Relaxed structures: Pm-3n V3Sb(100) on I4/mcm Fe2B(001)

1 cell of V3Sb(100) on 1 of Fe2B(001), with [001] along [010]; the film is strained by +3.7% and +3.7% in the plane and −1.8% along its normal. The learned potential PET-MAD placed the film on the substrate, for up to three pairs of terminations. DFT then relaxed up to 6 Å on each side of the interface, with the rest of the substrate held and the rest of the film rigid, and the same atoms of each slab alone.

The interface (12 B, 24 Fe, 5 Sb and 15 V atoms), relaxed in r2SCAN+rVV10:
56
Lattice="5.0809 0 0 0 5.0809 0 0 0 35.84" pbc="T T F"
Fe 1.692 0.849 6.504
Fe 4.232 1.692 6.504
Fe 0.849 3.389 6.504
Fe 3.389 4.232 6.504
B 0 0 7.561
B 2.541 2.541 7.561
Fe 3.389 0.849 8.617
Fe 0.849 1.692 8.617
Fe 4.232 3.389 8.617
Fe 1.692 4.232 8.617
B 0 0 9.674
B 2.541 2.541 9.674
Fe 1.692 0.849 10.73
Fe 4.232 1.692 10.73
Fe 0.849 3.389 10.73
Fe 3.389 4.232 10.73
B 0 0 11.787
B 2.541 2.541 11.787
Fe 3.389 0.849 12.843
Fe 0.849 1.692 12.843
Fe 4.232 3.389 12.843
Fe 1.692 4.232 12.843
B 2.559 2.541 13.891
B 0.018 5.075 13.891
Fe 1.729 0.84 14.949
Fe 4.254 1.671 14.956
Fe 0.869 3.364 14.963
Fe 3.421 4.229 14.957
B 2.594 2.542 16.024
B 0.036 5.074 16.015
Fe 4.326 3.369 17.046
Fe 1.786 4.295 17.007
Fe 3.477 0.88 17.123
Fe 0.948 1.638 17.107
B 2.677 2.646 17.927
B 0.005 5.017 17.996
V 0.9 3.185 18.997
V 3.774 1.771 19.626
V 3.602 4.23 19.573
Sb 1.255 0.577 20.014
V 1.253 3.062 21.224
Sb 3.775 2.983 22.264
V 2.55 0.432 22.376
V 5.014 0.446 22.376
V 1.209 2.983 23.541
Sb 1.24 0.443 24.744
V 3.78 1.677 24.742
V 3.778 4.292 24.744
V 1.24 2.984 25.974
Sb 3.78 2.984 27.084
V 2.518 0.443 27.187
V 5.043 0.445 27.185
V 1.24 2.982 28.381
V 3.78 1.551 29.304
V 3.773 4.412 29.31
Sb 1.238 0.44 29.751

The strained slab of Pm-3n V3Sb(100) alone (5 Sb and 15 V atoms), relaxed in r2SCAN+rVV10:
20
Lattice="5.0809 0 0 0 5.0809 0 0 0 24" pbc="T T F"
V 2.411 2.949 6.519
Sb 1.697 0.409 7.389
V 4.263 1.716 7.674
V 4.263 4.182 7.673
V 1.902 2.949 8.686
V 3.117 0.409 9.891
V 0.545 0.409 9.95
Sb 4.391 2.95 10.03
V 1.844 2.948 11.172
Sb 1.855 0.407 12.364
V 4.394 1.641 12.362
V 4.392 4.256 12.364
V 1.854 2.948 13.594
Sb 4.395 2.948 14.704
V 0.576 0.409 14.805
V 3.133 0.407 14.807
V 1.854 2.946 16.001
V 4.395 1.514 16.924
V 4.388 4.376 16.93
Sb 1.852 0.404 17.371

The interface (12 B, 24 Fe, 5 Sb and 15 V atoms), relaxed in r2SCAN+rVV10:
56
Lattice="5.0809 0 0 0 5.0809 0 0 0 38.4" pbc="T T F"
B 0 0 7.196
Fe 3.389 0.849 8.252
Fe 0.849 1.692 8.252
Fe 4.232 3.389 8.252
Fe 1.692 4.232 8.252
B 0 0 9.309
B 2.541 2.541 9.309
Fe 1.692 0.849 10.365
Fe 4.232 1.692 10.365
Fe 0.849 3.389 10.365
Fe 3.389 4.232 10.365
B 0 0 11.421
B 2.541 2.541 11.421
Fe 3.389 0.849 12.478
Fe 0.849 1.692 12.478
Fe 4.232 3.389 12.478
Fe 1.692 4.232 12.478
B 0 0 13.534
B 2.541 2.541 13.534
Fe 1.691 0.855 14.591
Fe 4.229 1.695 14.59
Fe 0.846 3.39 14.591
Fe 3.387 4.232 14.59
B 5.077 0.007 15.634
B 2.537 2.546 15.663
Fe 3.397 0.854 16.698
Fe 0.835 1.692 16.706
Fe 4.238 3.403 16.705
Fe 1.682 4.25 16.692
B 2.54 2.55 17.719
B 5.074 0.01 17.778
Fe 1.69 0.864 18.813
Fe 4.221 1.701 18.836
Fe 0.823 3.379 18.797
Fe 3.342 4.277 18.803
B 2.53 2.569 19.547
V 0.003 5.036 20.257
V 2.605 1.193 21.303
V 2.543 3.794 21.343
Sb 0.024 2.498 21.436
V 0.004 5.041 22.64
V 1.31 2.525 23.831
V 3.789 2.529 23.825
Sb 2.55 5.07 23.804
V 0.011 5.062 24.991
V 2.541 1.292 26.215
Sb 0.004 2.524 26.216
V 2.544 3.759 26.214
V 0.004 5.066 27.446
Sb 2.544 5.065 28.555
V 1.282 2.525 28.659
V 3.807 2.526 28.657
V 0.003 5.063 29.853
V 2.537 1.413 30.782
V 2.544 3.632 30.776
Sb 0.002 2.522 31.223

The interface (12 B, 24 Fe, 5 Sb and 15 V atoms), relaxed in r2SCAN+rVV10:
56
Lattice="5.0809 0 0 0 5.0809 0 0 0 38.4" pbc="T T F"
B 0 0 7.301
B 2.541 2.541 7.301
Fe 3.389 0.849 8.358
Fe 0.849 1.692 8.358
Fe 4.232 3.389 8.358
Fe 1.692 4.232 8.358
B 0 0 9.414
B 2.541 2.541 9.414
Fe 1.692 0.849 10.47
Fe 4.232 1.692 10.47
Fe 0.849 3.389 10.47
Fe 3.389 4.232 10.47
B 0 0 11.527
B 2.541 2.541 11.527
Fe 3.389 0.849 12.583
Fe 0.849 1.692 12.583
Fe 4.232 3.389 12.583
Fe 1.692 4.232 12.583
B 0 0 13.64
B 2.541 2.541 13.64
Fe 1.69 0.838 14.689
Fe 4.244 1.689 14.69
Fe 0.838 3.4 14.691
Fe 3.399 4.245 14.694
B 2.549 2.544 15.673
B 0.001 0.009 15.799
Fe 3.365 0.898 16.809
Fe 0.867 1.754 16.778
Fe 4.189 3.383 16.825
Fe 1.719 4.208 16.804
B 5.051 0.033 17.706
B 2.552 2.572 17.995
Fe 1.655 0.766 18.766
Fe 4.36 1.68 18.961
Fe 0.802 3.586 18.977
Fe 3.519 4.308 19.027
V 2.346 2.197 20.311
V 4.792 0.765 21.268
V 4.77 3.252 21.34
Sb 2.228 4.669 21.383
V 2.263 2.084 22.633
Sb 4.806 1.998 23.774
V 0.974 4.535 23.79
V 3.555 4.533 23.782
V 2.267 2.035 24.965
V 4.808 0.72 26.177
V 4.805 3.334 26.179
Sb 2.268 4.566 26.18
V 2.268 2.027 27.409
Sb 4.808 2.026 28.519
V 0.99 4.569 28.62
V 3.546 4.567 28.622
V 2.268 2.024 29.817
V 4.808 0.593 30.739
V 4.801 3.455 30.745
Sb 2.266 4.564 31.186
